Relaxed point defects in LuSc2S6Ag3 (P31m)

Each is one defect in a periodic cell, named by the atoms that it adds and removes. Nearby atoms may have rearranged, and its site needn't be the most stable one. Unless it was free, the lattice is the bulk crystal's, which may come from another functional.

Lu in place of one S atom (Ag12Lu5S23Sc8, charge +1, atomic moments summing to 1.2 μB), loosely relaxed in r2SCAN:
48
Lattice="-6.6233 0 6.7496 -6.6233 0 -6.7496 0 -11.4719 0" pbc="T T T"
S -7.637 -9.572 -5.449
S -7.524 -5.763 -5.408
S -7.588 -1.955 -5.402
Ag -5.802 -9.108 -3.802
Ag -9.08 -10.636 -3.615
Ag -3.898 -6.887 -3.104
Ag -8.223 -5.827 -3.077
Ag -7.69 -1.809 -2.961
Ag -4.334 -3.977 -2.926
Lu -3.942 -0.101 -2.622
S -2.039 -7.755 -1.555
S -5.377 -9.685 -1.467
S -5.487 -5.785 -1.455
S -8.617 -3.79 -1.464
S -2.048 -3.761 -1.52
S -5.371 -1.921 -1.467
S -8.612 -7.736 -1.416
S -8.767 -0.027 -1.338
Sc -13.134 -7.611 -0.083
Sc -3.213 -9.523 0.018
Lu -3.184 -5.773 -0.045
Lu -9.764 -5.738 -0.002
Sc -13.101 -3.861 -0.028
Lu -13.03 -0.049 -0.029
Sc -9.731 -9.544 0.063
Sc -6.483 -7.699 0.099
Sc -6.477 -3.871 0.11
Sc -9.762 -1.986 0.086
Sc -3.183 -2.047 0.135
Lu -6.585 -0.043 0.192
S -10.951 -7.699 1.371
S -4.312 -7.691 1.375
S -7.526 -5.778 1.402
S -4.313 -3.877 1.41
S -10.952 -3.807 1.39
S -4.189 -0.028 1.398
S -7.622 -9.508 1.509
S -7.633 -2.042 1.495
S -10.858 0 1.506
Ag -5.444 -0.006 3.564
Ag -3.911 -8.014 3.727
Ag -7.664 -5.701 3.829
Ag -4.193 -3.945 3.838
Ag -7.96 -10.136 4.185
Ag -7.904 -1.412 4.236
S -5.406 -5.771 5.239
S -5.304 -9.517 5.325
S -5.277 -1.991 5.289

Lu in place of one S atom (Ag12Lu5S23Sc8, charge +3), loosely relaxed in r2SCAN:
48
Lattice="-6.6233 0 6.7496 -6.6233 0 -6.7496 0 -11.4719 0" pbc="T T T"
Sc -6.693 -3.803 -6.669
Sc -6.73 -7.679 -6.621
S -7.783 -9.518 -5.278
S -7.678 -5.707 -5.336
S -7.797 -1.921 -5.308
Ag -5.137 -1.315 -4.458
Ag -5.252 -10.1 -4.375
Ag -8.42 -5.734 -3.069
Ag -4.542 -7.609 -2.868
Ag -4.447 -3.816 -2.869
Ag -7.76 -1.415 -2.931
S -8.819 -7.628 -1.483
S -5.613 -5.697 -1.459
S -8.826 -3.79 -1.487
S -5.59 -1.93 -1.459
S -2.375 -11.451 -1.43
S -5.523 -9.496 -1.444
S -2.242 -7.675 -1.424
S -2.247 -3.705 -1.42
S -9.027 -11.437 -1.269
Sc -10.011 -9.33 -0.215
Sc -9.997 -2.063 -0.195
Lu -6.6 -11.413 -0.083
Lu -0.19 -11.416 -0.028
Sc -6.59 -7.594 -0.048
Sc -6.614 -3.866 0.006
Sc -3.384 -9.52 0.118
Lu -9.974 -5.725 0.062
Lu -3.321 -5.704 0.055
Sc -3.425 -1.875 0.085
S -4.443 -11.449 1.414
S -7.917 -9.563 1.449
S -11.098 -7.729 1.437
S -4.523 -7.661 1.422
S -7.689 -5.716 1.398
S -11.099 -3.7 1.43
S -4.519 -3.727 1.419
S -7.908 -1.839 1.446
Lu -9.113 -11.444 2.776
Ag -7.178 -8.469 3.542
Ag -7.185 -2.886 3.549
Ag -4.339 -11.436 3.82
Ag -4.395 -7.434 3.836
Ag -8.094 -5.685 3.799
Ag -4.438 -3.989 3.84
S -5.569 -9.517 5.284
S -5.644 -5.714 5.349
S -5.565 -1.901 5.304

Lu in place of one S atom (Ag12Lu5S23Sc8, charge -1), loosely relaxed in r2SCAN:
48
Lattice="-6.6233 0 6.7496 -6.6233 0 -6.7496 0 -11.4719 0" pbc="T T T"
Sc -6.615 -7.7 -6.611
Sc -6.62 -3.781 -6.596
S -7.798 -9.58 -5.469
S -7.79 -1.887 -5.454
S -7.642 -5.745 -5.31
Ag -6.491 -10.069 -3.439
Ag -6.595 -1.281 -3.373
Ag -8.442 -5.769 -3.055
Ag -4.295 -7.259 -2.985
Ag -4.308 -4.148 -2.943
S -8.914 -0.027 -1.54
S -5.47 -9.272 -1.35
S -8.775 -7.662 -1.424
S -2.22 -7.74 -1.392
S -5.599 -5.744 -1.352
S -8.766 -3.839 -1.437
S -2.201 -3.737 -1.377
S -5.474 -2.197 -1.357
S -2.768 -0.011 -1.409
Lu -6.57 -0.001 -0.386
Sc -9.899 -9.595 -0.183
Sc -9.901 -1.931 -0.167
Sc -6.635 -7.603 0.095
Lu -9.961 -5.746 0.061
Lu -3.318 -5.742 0.106
Sc -6.648 -3.866 0.087
Sc -3.474 -9.553 0.198
Sc -3.471 -1.921 0.202
S -7.813 -9.6 1.318
S -7.815 -1.885 1.33
S -11.03 -7.798 1.409
S -11.028 -3.71 1.423
S -4.537 -0.003 1.44
S -4.501 -7.65 1.532
S -7.712 -5.739 1.495
S -4.502 -3.838 1.519
Ag -11.356 -0.033 1.701
Lu -8.761 -0.004 2.869
Ag -5.976 -11.459 3.507
Ag -7.231 -8.75 3.617
Ag -7.187 -2.706 3.613
Ag -4.403 -7.487 3.94
Ag -8.144 -5.742 3.877
Ag -4.397 -3.937 3.938
S -5.454 -9.474 5.368
S -5.643 -5.734 5.387
S -5.46 -2.005 5.391
Lu -6.961 -0.001 6.3

Lu in place of one S atom (Ag12Lu5S23Sc8, charge +2, atomic moments summing to 0.6 μB), loosely relaxed in r2SCAN:
48
Lattice="-6.6233 0 6.7496 -6.6233 0 -6.7496 0 -11.4719 0" pbc="T T T"
S -7.592 -9.592 -5.454
S -7.513 -5.799 -5.462
S -7.567 -1.985 -5.403
Ag -8.959 -10.538 -3.566
Ag -6.147 -8.772 -3.57
Ag -3.828 -6.816 -3.178
Ag -7.996 -5.866 -3.07
Ag -7.75 -1.814 -2.97
Ag -4.439 -3.957 -2.942
Lu -4.021 -0.044 -2.735
S -2.075 -7.847 -1.572
S -5.487 -5.809 -1.456
S -8.59 -3.841 -1.473
S -2.056 -3.707 -1.541
S -5.31 -1.897 -1.48
S -5.325 -9.684 -1.438
S -8.581 -7.786 -1.423
S -8.718 -0.051 -1.334
Sc -13.107 -7.654 -0.125
Lu -3.181 -5.765 -0.05
Lu -13.03 -0.093 -0.08
Lu -9.78 -5.79 -0.01
Sc -13.082 -3.875 -0.047
Sc -9.755 -2.011 0.047
Sc -9.743 -9.584 0.056
Sc -3.208 -9.514 0.128
Sc -6.488 -3.885 0.105
Sc -6.514 -7.695 0.153
Sc -3.17 -2.034 0.179
Lu -6.545 -0.049 0.227
S -10.982 -7.748 1.363
S -4.294 -7.676 1.404
S -7.543 -5.774 1.423
S -4.302 -3.876 1.401
S -10.94 -3.845 1.366
S -10.857 -0.052 1.447
S -7.634 -9.528 1.53
S -7.633 -2.06 1.492
S -4.158 -0.031 1.452
Ag -5.421 -0.031 3.572
Ag -4.007 -7.764 3.814
Ag -4.124 -3.968 3.834
Ag -7.724 -5.711 3.874
Ag -7.975 -10.154 4.184
Ag -7.967 -1.402 4.154
S -5.402 -5.801 5.192
S -5.302 -9.559 5.283
S -5.281 -2.031 5.254

Lu in place of one Ag atom (Ag11Lu5S24Sc8, charge +2), loosely relaxed in r2SCAN:
48
Lattice="-6.6233 0 6.7496 -6.6233 0 -6.7496 0 -11.4719 0" pbc="T T T"
S -7.721 -9.527 -5.398
S -7.67 -5.732 -5.428
S -7.725 -1.937 -5.397
Ag -4.158 -7.241 -3.07
Ag -8.14 -5.739 -3.062
Ag -4.165 -4.225 -3.067
Ag -7.713 -9.77 -2.98
Ag -7.714 -1.701 -2.977
Lu -4.409 0.001 -2.892
S -8.899 -11.468 -1.468
S -2.303 -11.469 -1.531
S -5.473 -9.587 -1.549
S -2.201 -7.752 -1.494
S -8.773 -7.704 -1.528
S -5.618 -5.735 -1.528
S -8.773 -3.763 -1.533
S -2.2 -3.714 -1.496
S -5.473 -1.877 -1.546
Sc -9.923 -9.499 -0.072
Sc -9.923 -1.963 -0.074
Sc -6.634 -7.598 0.007
Sc -0.014 -7.63 -0.006
Lu -9.971 -5.734 -0.033
Lu -3.316 -5.734 -0.049
Sc -6.633 -3.867 -0.003
Sc -0.012 -3.832 -0.001
Sc -3.303 -9.502 0.14
Sc -3.304 -1.962 0.136
Lu -6.68 -0.001 0.135
S -10.955 -11.467 1.313
S -7.791 -9.448 1.342
S -11.077 -7.714 1.325
S -7.677 -5.728 1.346
S -11.072 -3.752 1.325
S -4.478 -3.795 1.35
S -7.794 -2.024 1.343
S -4.333 -11.468 1.381
S -4.478 -7.668 1.359
Ag -7.53 -9.708 3.736
Ag -7.525 -1.749 3.734
Ag -4.293 -7.397 3.766
Ag -7.962 -5.733 3.785
Ag -4.279 -4.096 3.752
Ag -4.789 0 3.757
S -5.485 -9.481 5.237
S -5.63 -5.732 5.226
S -5.485 -1.987 5.239
Lu -6.604 -11.469 6.684

Sc in place of one S atom (Ag12Lu4S23Sc9, charge +1), loosely relaxed in r2SCAN:
48
Lattice="-6.6233 0 6.7496 -6.6233 0 -6.7496 0 -11.4719 0" pbc="T T T"
Sc -6.629 -7.679 -6.646
Sc -6.633 -3.781 -6.593
S -7.803 -9.611 -5.477
S -7.804 -1.852 -5.434
S -7.645 -5.751 -5.311
Ag -6.456 -9.756 -3.533
Ag -7.103 -1.121 -3.214
Ag -4.266 -7.248 -2.967
Ag -8.427 -5.772 -3.044
Ag -4.319 -4.09 -2.902
S -2.67 -0.005 -1.519
S -5.557 -9.447 -1.356
S -8.785 -7.693 -1.411
S -2.23 -7.742 -1.402
S -5.619 -5.758 -1.391
S -8.79 -3.831 -1.431
S -2.207 -3.731 -1.394
S -5.578 -2.045 -1.445
S -8.913 -0.039 -1.444
Sc -9.921 -9.54 -0.136
Sc -9.924 -2.002 -0.14
Lu -6.61 -0.038 -0.119
Sc -6.624 -3.875 0.025
Sc -3.454 -9.592 0.131
Sc -6.645 -7.602 0.065
Lu -9.977 -5.748 0.115
Lu -3.298 -5.725 0.07
Sc -3.449 -1.894 0.102
S -7.86 -9.599 1.426
S -11.07 -7.801 1.428
S -4.503 -3.785 1.437
S -11.058 -3.708 1.45
S -7.852 -1.936 1.428
S -4.495 -7.687 1.454
S -7.685 -5.733 1.466
S -4.429 -0.012 1.461
Ag -11.345 -0.166 1.869
Sc -8.62 -0.041 2.858
Ag -5.901 -0.022 3.491
Ag -7.142 -8.726 3.623
Ag -7.098 -2.851 3.6
Ag -4.328 -7.467 3.875
Ag -8.052 -5.75 3.869
Ag -4.315 -3.996 3.855
S -5.436 -9.481 5.361
S -5.628 -5.734 5.365
S -5.452 -2.012 5.363
Lu -6.929 -0.013 6.319

Sc in place of one S atom (Ag12Lu4S23Sc9, charge +5), loosely relaxed in r2SCAN:
48
Lattice="-6.6233 0 6.7496 -6.6233 0 -6.7496 0 -11.4719 0" pbc="T T T"
S -7.911 -9.534 -5.428
S -7.693 -5.743 -5.411
S -7.909 -1.953 -5.43
Ag -7.87 -9.534 -2.993
Ag -4.477 -7.36 -3.024
Ag -7.705 -5.728 -3.014
Ag -4.482 -4.096 -3.016
Ag -7.889 -1.923 -2.992
Ag -4.551 -0.002 -2.624
S -2.22 -0.004 -1.781
S -5.63 -9.441 -1.595
S -5.635 -2.032 -1.598
S -2.293 -7.717 -1.5
S -8.863 -7.612 -1.502
S -8.863 -3.866 -1.503
S -2.295 -3.776 -1.494
S -5.679 -5.741 -1.393
S -9.075 -0.004 -1.259
Sc -9.963 -9.339 -0.208
Sc -9.969 -2.141 -0.215
Lu -6.673 -0.002 -0.249
Sc -3.445 -9.51 -0.062
Sc -3.447 -1.978 -0.064
Lu -0.319 -0.007 -0.086
Sc -0.113 -7.665 -0.011
Sc -0.11 -3.821 -0.006
Sc -6.667 -7.647 0.069
Lu -10.095 -5.742 0.118
Lu -3.364 -5.744 0.061
Sc -6.659 -3.831 0.067
S -11.16 -7.843 1.336
S -11.156 -3.641 1.338
S -4.586 -0.01 1.314
S -4.52 -7.753 1.382
S -7.723 -5.733 1.397
S -4.514 -3.737 1.384
S -7.85 -9.685 1.482
S -7.851 -1.786 1.479
Sc -6.911 -0.008 3.201
Ag -3.524 -11.432 3.412
Ag -7.084 -8.302 3.435
Ag -7.16 -3.193 3.425
Ag -8.49 -5.759 3.679
Ag -4.351 -7.282 3.753
Ag -4.398 -4.07 3.79
S -5.612 -9.685 5.132
S -5.613 -1.806 5.122
S -5.672 -5.741 5.278

Sc in place of one S atom (Ag12Lu4S23Sc9, charge -1), loosely relaxed in r2SCAN:
48
Lattice="-6.6233 0 6.7496 -6.6233 0 -6.7496 0 -11.4719 0" pbc="T T T"
Sc -6.607 -7.701 -6.618
Sc -6.615 -3.774 -6.624
S -7.785 -9.593 -5.497
S -7.776 -1.883 -5.482
S -7.621 -5.735 -5.302
Ag -6.547 -10.147 -3.422
Ag -6.482 -1.372 -3.428
Ag -4.38 -7.266 -2.975
Ag -8.393 -5.739 -3.032
Ag -4.417 -4.117 -2.945
S -8.906 -0.013 -1.521
S -2.711 -0.016 -1.503
S -2.222 -7.727 -1.387
S -8.762 -7.642 -1.406
S -8.76 -3.833 -1.399
S -2.218 -3.75 -1.381
S -5.497 -9.289 -1.348
S -5.594 -5.739 -1.312
S -5.494 -2.183 -1.317
Lu -6.607 -11.466 -0.296
Sc -9.893 -9.584 -0.185
Sc -9.907 -1.907 -0.164
Sc -3.457 -9.568 0.144
Sc -6.643 -7.62 0.119
Lu -9.946 -5.754 0.117
Lu -3.306 -5.743 0.133
Sc -6.659 -3.859 0.128
Sc -3.444 -1.907 0.166
S -7.852 -9.599 1.36
S -11.036 -7.813 1.42
S -11.034 -3.69 1.418
S -7.857 -1.875 1.375
S -4.5 0.001 1.407
S -4.486 -7.679 1.525
S -7.687 -5.743 1.52
S -4.481 -3.812 1.52
Ag -11.278 -11.457 1.709
Sc -8.753 0.001 2.828
Ag -6.006 -11.46 3.442
Ag -7.235 -2.668 3.65
Ag -7.277 -8.823 3.658
Ag -4.332 -7.43 3.93
Ag -8.274 -5.743 3.856
Ag -4.35 -3.985 3.937
S -5.44 -9.464 5.35
S -5.626 -5.735 5.393
S -5.446 -2.001 5.354
Lu -6.935 -0.006 6.285

Sc in place of one S atom (Ag12Lu4S23Sc9, charge +2, atomic moments summing to 0.7 μB), loosely relaxed in r2SCAN:
48
Lattice="-6.6233 0 6.7496 -6.6233 0 -6.7496 0 -11.4719 0" pbc="T T T"
Sc -6.725 -3.784 -6.626
Sc -6.739 -7.713 -6.548
S -7.715 -5.721 -5.321
S -7.885 -1.97 -5.298
S -7.846 -9.544 -5.24
Ag -4.806 -1.173 -4.481
Ag -5.377 -10.042 -4.092
Ag -7.394 -0.687 -3.227
Ag -4.143 -7.133 -2.972
Ag -8.271 -5.783 -3.001
Ag -4.434 -3.835 -2.88
S -5.522 -9.444 -1.474
S -5.643 -5.727 -1.463
S -8.844 -3.829 -1.471
S -5.61 -1.964 -1.509
S -9.008 -11.46 -1.378
S -2.428 -11.471 -1.429
S -8.857 -7.662 -1.44
S -2.225 -7.729 -1.391
S -2.239 -3.748 -1.439
Lu -6.608 -11.425 -0.177
Sc -9.967 -9.435 -0.167
Sc -9.946 -2.036 -0.223
Lu -0.245 -11.467 0.043
Sc -6.642 -7.619 -0.05
Sc -6.653 -3.85 -0.033
Sc -3.43 -9.573 0.124
Lu -9.975 -5.735 0.101
Lu -3.362 -5.724 0.068
Sc -3.459 -1.894 0.065
S -7.908 -9.589 1.423
S -4.556 -7.693 1.425
S -7.682 -5.728 1.41
S -4.56 -3.753 1.412
S -11.105 -3.686 1.426
S -7.881 -1.872 1.411
S -4.491 -0.007 1.412
S -11.096 -7.771 1.455
Sc -8.689 -0.023 2.866
Ag -7.086 -2.879 3.542
Ag -5.687 -11.467 3.585
Ag -7.129 -8.696 3.589
Ag -4.389 -7.395 3.832
Ag -7.863 -5.758 3.842
Ag -4.383 -4.156 3.809
S -5.564 -9.541 5.415
S -5.654 -5.743 5.404
S -5.567 -1.915 5.371

Sc in place of one S atom (Ag12Lu4S23Sc9, charge +4, atomic moments summing to 0.6 μB), loosely relaxed in r2SCAN:
48
Lattice="-6.6233 0 6.7496 -6.6233 0 -6.7496 0 -11.4719 0" pbc="T T T"
S -7.891 -9.53 -5.433
S -7.703 -5.745 -5.41
S -7.89 -1.957 -5.43
Ag -7.792 -9.47 -3.005
Ag -4.549 -7.343 -3.031
Ag -7.637 -5.734 -3.009
Ag -4.523 -4.101 -3.014
Ag -7.825 -1.972 -2.995
Ag -4.563 -0.005 -2.636
S -2.236 -0.008 -1.717
S -5.62 -9.441 -1.583
S -5.624 -2.036 -1.579
S -2.308 -7.699 -1.49
S -8.874 -7.616 -1.507
S -8.874 -3.866 -1.511
S -2.303 -3.794 -1.481
S -5.681 -5.736 -1.359
S -9.06 -0.006 -1.319
Sc -9.971 -9.368 -0.201
Sc -9.972 -2.116 -0.207
Lu -6.711 -0.003 -0.187
Sc -3.433 -9.531 -0.081
Sc -3.438 -1.959 -0.081
Lu -0.267 -0.009 -0.083
Sc -0.112 -7.661 -0.033
Sc -0.108 -3.825 -0.019
Sc -6.69 -7.669 0.086
Lu -10.092 -5.738 0.093
Lu -3.39 -5.747 0.099
Sc -6.689 -3.809 0.086
S -11.17 -7.833 1.329
S -11.166 -3.648 1.34
S -4.572 -0.008 1.286
S -7.869 -9.642 1.429
S -4.523 -7.78 1.39
S -7.737 -5.735 1.396
S -4.52 -3.716 1.39
S -7.873 -1.827 1.432
Ag -3.347 -11.427 3.291
Sc -6.784 -0.009 3.321
Ag -7.163 -8.338 3.446
Ag -7.223 -3.158 3.434
Ag -8.543 -5.756 3.663
Ag -4.394 -7.345 3.773
Ag -4.433 -4.019 3.803
S -5.61 -9.677 5.131
S -5.611 -1.811 5.116
S -5.679 -5.739 5.264

Sc in place of one S atom (Ag12Lu4S23Sc9, charge -2, atomic moments summing to 0.7 μB), relaxed in r2SCAN:
48
Lattice="-6.6233 0 6.7496 -6.6233 0 -6.7496 0 -11.4719 0" pbc="T T T"
Sc -6.6 -7.7 -6.624
Sc -6.61 -3.786 -6.633
S -7.794 -9.596 -5.508
S -7.782 -1.887 -5.5
S -7.628 -5.741 -5.307
Ag -6.586 -10.153 -3.423
Ag -6.478 -1.373 -3.447
Ag -8.458 -5.742 -3.056
Ag -4.362 -7.23 -2.973
Ag -4.401 -4.157 -2.949
S -8.909 -0.01 -1.524
S -2.754 -0.011 -1.498
S -5.487 -9.274 -1.387
S -2.211 -7.729 -1.387
S -8.766 -7.648 -1.408
S -8.756 -3.832 -1.41
S -2.211 -3.753 -1.386
S -5.603 -5.743 -1.31
S -5.481 -2.205 -1.347
Lu -6.572 -11.47 -0.376
Sc -9.842 -9.596 -0.111
Sc -9.855 -1.902 -0.107
Sc -3.472 -9.562 0.131
Sc -6.659 -7.646 0.125
Lu -9.954 -5.748 0.076
Lu -3.326 -5.745 0.126
Sc -6.67 -3.846 0.13
Sc -3.457 -1.92 0.162
S -7.755 -9.616 1.341
S -11.029 -7.784 1.427
S -11.033 -3.717 1.422
S -7.781 -1.876 1.354
S -4.499 -0.002 1.406
S -4.473 -7.671 1.523
S -7.707 -5.748 1.506
S -4.476 -3.82 1.524
Ag -11.311 -11.437 1.732
Sc -8.765 -0.002 2.818
Ag -5.967 -11.446 3.445
Ag -7.306 -8.945 3.721
Ag -8.302 -5.738 3.841
Ag -7.305 -2.454 3.757
Ag -4.356 -7.477 3.935
Ag -4.369 -3.946 3.943
S -5.408 -9.479 5.398
S -5.644 -5.738 5.366
S -5.408 -1.999 5.415
Lu -6.958 -0.004 6.244

Sc in place of one Ag atom (Ag11Lu4S24Sc9, charge +2), loosely relaxed in r2SCAN:
48
Lattice="-6.6233 0 6.7496 -6.6233 0 -6.7496 0 -11.4719 0" pbc="T T T"
S -7.737 -9.51 -5.388
S -7.679 -5.733 -5.425
S -7.738 -1.953 -5.385
Ag -4.162 -7.25 -3.067
Ag -8.132 -5.74 -3.051
Ag -4.171 -4.209 -3.062
Ag -7.726 -9.78 -2.968
Ag -7.728 -1.696 -2.963
Sc -4.438 -11.469 -2.84
S -2.304 -11.47 -1.569
S -5.445 -9.613 -1.599
S -5.446 -1.853 -1.596
S -8.934 -11.469 -1.454
S -2.199 -7.753 -1.501
S -8.787 -7.717 -1.528
S -5.623 -5.736 -1.543
S -8.788 -3.749 -1.536
S -2.196 -3.712 -1.503
Lu -3.316 -5.733 -0.064
Lu -13.228 -11.469 0.002
Sc -9.91 -9.508 -0.022
Sc -6.651 -7.588 -0.008
Sc -0.018 -7.631 -0.002
Lu -9.964 -5.733 -0.048
Sc -6.652 -3.882 -0.019
Sc -0.018 -3.832 0.002
Sc -9.911 -1.955 -0.022
Lu -6.686 -11.469 0.083
Sc -3.295 -9.52 0.115
Sc -3.293 -1.945 0.114
S -7.752 -9.452 1.335
S -11.081 -7.701 1.324
S -4.483 -7.689 1.33
S -7.684 -5.732 1.336
S -11.078 -3.765 1.324
S -4.485 -3.775 1.322
S -7.752 -2.017 1.332
S -10.967 -11.466 1.43
S -4.353 -11.468 1.357
Ag -7.495 -9.705 3.737
Ag -4.285 -7.388 3.744
Ag -4.276 -4.103 3.732
Ag -7.488 -1.756 3.733
Ag -4.821 -0.001 3.737
Ag -7.958 -5.73 3.776
S -5.623 -5.732 5.221
S -5.472 -9.506 5.28
S -5.474 -1.961 5.284
